Relaxed point defects in AlTi3N2 (P63/mmc)

Each is one defect in a periodic cell, named by the atoms that it adds and removes. Nearby atoms may have rearranged, and its site needn't be the most stable one. Unless it was free, the lattice is the bulk crystal's, which may come from another functional.

O in place of one N atom (Al18N35OTi54), relaxed in r2SCAN:
108
Lattice="-8.9426 0 0 4.4713 -7.7445 0 0 0 18.4755" pbc="T T T"
Ti -2.981 -5.163 0.001
Ti 0 -5.163 0.001
Ti 2.981 -5.163 0.001
Ti -4.471 -2.582 0.001
Ti -1.49 -2.582 0.001
Ti 1.49 -2.582 0.001
Ti -5.962 0 0.001
Ti -2.981 0 0.001
Ti 0 0 0.001
N -2.981 -6.884 1.243
N 0 -6.883 1.243
N 2.981 -6.884 1.243
N -4.471 -4.302 1.243
N -1.491 -4.303 1.244
N 1.491 -4.303 1.244
N -5.962 -1.721 1.243
N -2.98 -1.721 1.243
N 0 -1.721 1.244
Ti -4.471 -6.024 2.387
Ti -1.49 -6.024 2.389
Ti 1.49 -6.024 2.389
Ti -5.962 -3.442 2.389
Ti -2.981 -3.442 2.389
Ti 0 -3.442 2.388
Ti -7.452 -0.86 2.389
Ti -4.471 -0.861 2.386
Ti -1.491 -0.86 2.389
Al -4.471 -7.743 4.615
Al -5.96 -5.164 4.615
Al -2.983 -5.164 4.615
Al 0 -5.162 4.616
Al -4.471 -2.575 4.615
Al -1.489 -2.582 4.616
Al 1.489 -2.582 4.616
Al -5.956 -0.003 4.615
Al -2.986 -0.003 4.615
Ti -4.471 -6.024 6.848
Ti -1.488 -6.028 6.837
Ti 1.488 -6.028 6.837
Ti -5.959 -3.438 6.837
Ti -2.983 -3.438 6.837
Ti 0 -3.442 6.848
Ti -7.447 -0.861 6.837
Ti -1.496 -0.861 6.837
Ti -4.471 -0.861 6.857
N -2.983 -6.883 8.001
N 0 -6.884 7.997
N 2.983 -6.883 8.001
N -4.471 -4.305 8.001
N -1.49 -4.302 7.997
N 1.49 -4.302 7.997
N -5.962 -1.721 7.997
N -2.981 -1.721 7.997
N 0 -1.721 7.997
Ti -1.498 -7.74 9.244
Ti 1.498 -7.74 9.244
Ti 0 -5.166 9.248
Ti -2.938 -5.138 9.188
Ti 2.938 -5.138 9.188
Ti -7.449 -2.58 9.248
Ti -4.471 -2.59 9.244
Ti -1.493 -2.58 9.248
Ti 0 -0.049 9.188
O -4.471 -6.024 10.44
N -1.501 -6.019 10.475
N 1.501 -6.019 10.475
N -5.96 -3.453 10.475
N -2.983 -3.453 10.475
N 0 -3.442 10.478
N -7.461 -0.853 10.475
N -4.471 -0.861 10.48
N -1.481 -0.853 10.475
Ti 0 -6.889 11.633
Ti -1.497 -4.306 11.629
Ti 1.497 -4.306 11.629
Ti -5.957 -1.718 11.633
Ti -2.986 -1.718 11.633
Ti 0 -1.713 11.629
Ti -2.968 -6.892 11.668
Ti 2.968 -6.892 11.668
Ti -4.471 -4.287 11.668
Al -2.981 -5.163 13.862
Al 0 -5.166 13.86
Al 2.981 -5.163 13.862
Al -7.45 -2.58 13.86
Al -4.471 -2.579 13.862
Al -1.493 -2.58 13.86
Al -5.96 -0.001 13.862
Al -2.983 -0.001 13.862
Al 0 0 13.862
Ti -2.981 -6.884 16.088
Ti 0 -6.883 16.09
Ti 2.981 -6.884 16.088
Ti -4.471 -4.303 16.088
Ti -1.49 -4.302 16.089
Ti 1.49 -4.302 16.089
Ti -5.962 -1.721 16.09
Ti -2.98 -1.721 16.09
Ti 0 -1.721 16.089
N -4.471 -6.024 17.234
N -1.491 -6.023 17.235
N 1.491 -6.023 17.235
N -5.962 -3.442 17.235
N -2.981 -3.442 17.235
N 0 -3.442 17.234
N -7.452 -0.86 17.235
N -4.471 -0.861 17.234
N -1.49 -0.86 17.235

One interstitial H atom (Al8HN16Ti24), relaxed in r2SCAN with the lattice free:
49
Lattice="2.978 5.1581 0 2.978 -5.1581 0 0 0 -18.5624" pbc="T T T"
Ti 1.492 -2.579 -18.556
Ti 0.002 -0.001 -18.554
Ti 2.98 -0.002 -18.556
Ti 1.49 2.579 -18.556
N 2.98 -1.72 -17.311
N 1.491 0.859 -17.311
N 4.469 0.859 -17.311
N 2.98 3.438 -17.311
Ti 2.98 -3.44 -16.162
Ti 1.491 -0.86 -16.162
Ti 4.47 -0.86 -16.162
Ti 2.98 1.718 -16.164
Al 1.491 -2.58 -13.932
Al 0.002 -0.001 -13.932
Al 2.98 0 -13.932
Al 1.492 2.578 -13.932
Ti 2.98 -3.44 -11.703
Ti 1.491 -0.86 -11.703
Ti 4.47 -0.86 -11.703
Ti 2.98 1.718 -11.698
N 2.98 -1.72 -10.544
N 1.492 0.859 -10.547
N 4.469 0.859 -10.547
N 2.98 3.438 -10.547
Ti 1.492 -2.579 -9.307
Ti 0.002 -0.001 -9.322
Ti 2.98 -0.002 -9.307
Ti 1.49 2.579 -9.307
N 2.98 -3.43 -8.064
N 1.499 -0.865 -8.064
N 4.461 -0.865 -8.064
N 2.98 1.718 -8.087
Ti 2.98 -1.72 -6.893
Ti 1.505 0.866 -6.894
Ti 4.456 0.866 -6.894
Ti 2.98 3.423 -6.894
H 0.002 -0.001 -6.227
Al 1.493 -2.579 -4.641
Al 2.98 -0.003 -4.641
Al 1.49 2.579 -4.641
Al 0.002 -0.001 -4.503
Ti 2.98 -1.72 -2.394
Ti 1.496 0.862 -2.388
Ti 4.464 0.862 -2.388
Ti 2.98 3.432 -2.388
N 2.98 -3.439 -1.237
N 1.492 -0.861 -1.237
N 4.469 -0.861 -1.237
N 2.98 1.718 -1.23
